Relaxed structures: MnHfSb2

In MnHfSb2, every Hf atom was replaced by Sc, Ti or Ni. Each began in the structure of MnHfSb2, and the atoms and the lattice relaxed within its symmetry.

MnHfSb2 (P-3m1), spin-polarized, relaxed in r2SCAN:
{"group": "P-3m1", "cell": {"a": 4.078, "c": 6.504}, "sites": [["Hf", "1a", 0, 0, 0], ["Mn", "1b", 0, 0, 0.5], ["Sb", "2d", "1/3", "2/3", 0.2637]]}

MnHfSb2 (P-3m1), spin-polarized, relaxed in HSE06:
{"group": "P-3m1", "cell": {"a": 4.091, "c": 6.646}, "sites": [["Hf", "1a", 0, 0, 0], ["Mn", "1b", 0, 0, 0.5], ["Sb", "2d", "1/3", "2/3", 0.2572]]}

MnHfSb2 (P-3m1), spin-polarized, relaxed in HSE12:
{"group": "P-3m1", "cell": {"a": 4.097, "c": 6.696}, "sites": [["Hf", "1a", 0, 0, 0], ["Mn", "1b", 0, 0, 0.5], ["Sb", "2d", "1/3", "2/3", 0.2549]]}

MnScSb2 (P-3m1), spin-polarized, relaxed in r2SCAN:
{"group": "P-3m1", "cell": {"a": 4.083, "c": 6.578}, "sites": [["Mn", "1b", 0, 0, 0.5], ["Sb", "2d", "1/3", "2/3", 0.2693], ["Sc", "1a", 0, 0, 0]]}

MnScSb2 (P-3m1), spin-polarized, relaxed in PBEsol:
{"group": "P-3m1", "cell": {"a": 4.02, "c": 6.178}, "sites": [["Mn", "1b", 0, 0, 0.5], ["Sb", "2d", "1/3", "2/3", 0.2842], ["Sc", "1a", 0, 0, 0]]}

MnScSb2 (P-3m1), spin-polarized, relaxed in HSE06:
{"group": "P-3m1", "cell": {"a": 4.122, "c": 6.592}, "sites": [["Mn", "1b", 0, 0, 0.5], ["Sb", "2d", "1/3", "2/3", 0.2624], ["Sc", "1a", 0, 0, 0]]}

MnScSb2 (P-3m1), spin-polarized, relaxed in HSE12:
{"group": "P-3m1", "cell": {"a": 4.134, "c": 6.601}, "sites": [["Mn", "1b", 0, 0, 0.5], ["Sb", "2d", "1/3", "2/3", 0.26], ["Sc", "1a", 0, 0, 0]]}

MnTiSb2 (P-3m1), spin-polarized, relaxed in r2SCAN:
{"group": "P-3m1", "cell": {"a": 3.999, "c": 6.307}, "sites": [["Mn", "1b", 0, 0, 0.5], ["Sb", "2d", "1/3", "2/3", 0.2554], ["Ti", "1a", 0, 0, 0]]}

MnTiSb2 (P-3m1), spin-polarized, relaxed in PBEsol:
{"group": "P-3m1", "cell": {"a": 3.915, "c": 6.034}, "sites": [["Mn", "1b", 0, 0, 0.5], ["Sb", "2d", "1/3", "2/3", 0.2676], ["Ti", "1a", 0, 0, 0]]}

MnTiSb2 (P-3m1), spin-polarized, relaxed in HSE06:
{"group": "P-3m1", "cell": {"a": 4.002, "c": 6.413}, "sites": [["Mn", "1b", 0, 0, 0.5], ["Sb", "2d", "1/3", "2/3", 0.2476], ["Ti", "1a", 0, 0, 0]]}

MnTiSb2 (P-3m1), spin-polarized, relaxed in HSE12:
{"group": "P-3m1", "cell": {"a": 4.007, "c": 6.448}, "sites": [["Mn", "1b", 0, 0, 0.5], ["Sb", "2d", "1/3", "2/3", 0.2452], ["Ti", "1a", 0, 0, 0]]}

MnNiSb2 (P-3m1), spin-polarized, not the ground state, relaxed in r2SCAN:
{"group": "P-3m1", "cell": {"a": 4.081, "c": 5.394}, "sites": [["Mn", "1b", 0, 0, 0.5], ["Ni", "1a", 0, 0, 0], ["Sb", "2d", "1/3", "2/3", 0.2192]]}

MnNiSb2 (P-3m1), spin-polarized, not the ground state, relaxed in PBEsol:
{"group": "P-3m1", "cell": {"a": 3.903, "c": 5.368}, "sites": [["Mn", "1b", 0, 0, 0.5], ["Ni", "1a", 0, 0, 0], ["Sb", "2d", "1/3", "2/3", 0.2385]]}

MnNiSb2 (P-3m1), spin-polarized, not the ground state, relaxed in HSE06:
{"group": "P-3m1", "cell": {"a": 4.129, "c": 5.51}, "sites": [["Mn", "1b", 0, 0, 0.5], ["Ni", "1a", 0, 0, 0], ["Sb", "2d", "1/3", "2/3", 0.2151]]}

MnNiSb2 (P-3m1), spin-polarized, not the ground state, relaxed in HSE12:
{"group": "P-3m1", "cell": {"a": 4.126, "c": 5.602}, "sites": [["Mn", "1b", 0, 0, 0.5], ["Ni", "1a", 0, 0, 0], ["Sb", "2d", "1/3", "2/3", 0.2156]]}

MnTiSb2 (P-3m1), held on the lattice of MnHfSb2, spin-polarized, relaxed in r2SCAN:
{"group": "P-3m1", "cell": {"a": 4.078, "c": 6.504}, "sites": [["Mn", "1b", 0, 0, 0.5], ["Sb", "2d", "1/3", "2/3", 0.2517], ["Ti", "1a", 0, 0, 0]]}

MnTiSb2 (P-3m1), held on the lattice of MnHfSb2, spin-polarized, relaxed in PBEsol:
{"group": "P-3m1", "cell": {"a": 3.957, "c": 6.297}, "sites": [["Mn", "1b", 0, 0, 0.5], ["Sb", "2d", "1/3", "2/3", 0.2637], ["Ti", "1a", 0, 0, 0]]}

MnTiSb2 (P-3m1), held on the lattice of MnHfSb2, spin-polarized, relaxed in HSE06:
{"group": "P-3m1", "cell": {"a": 4.09, "c": 6.65}, "sites": [["Mn", "1b", 0, 0, 0.5], ["Sb", "2d", "1/3", "2/3", 0.2428], ["Ti", "1a", 0, 0, 0]]}

MnTiSb2 (P-3m1), held on the lattice of MnHfSb2, spin-polarized, relaxed in HSE12:
{"group": "P-3m1", "cell": {"a": 4.098, "c": 6.693}, "sites": [["Mn", "1b", 0, 0, 0.5], ["Sb", "2d", "1/3", "2/3", 0.2405], ["Ti", "1a", 0, 0, 0]]}
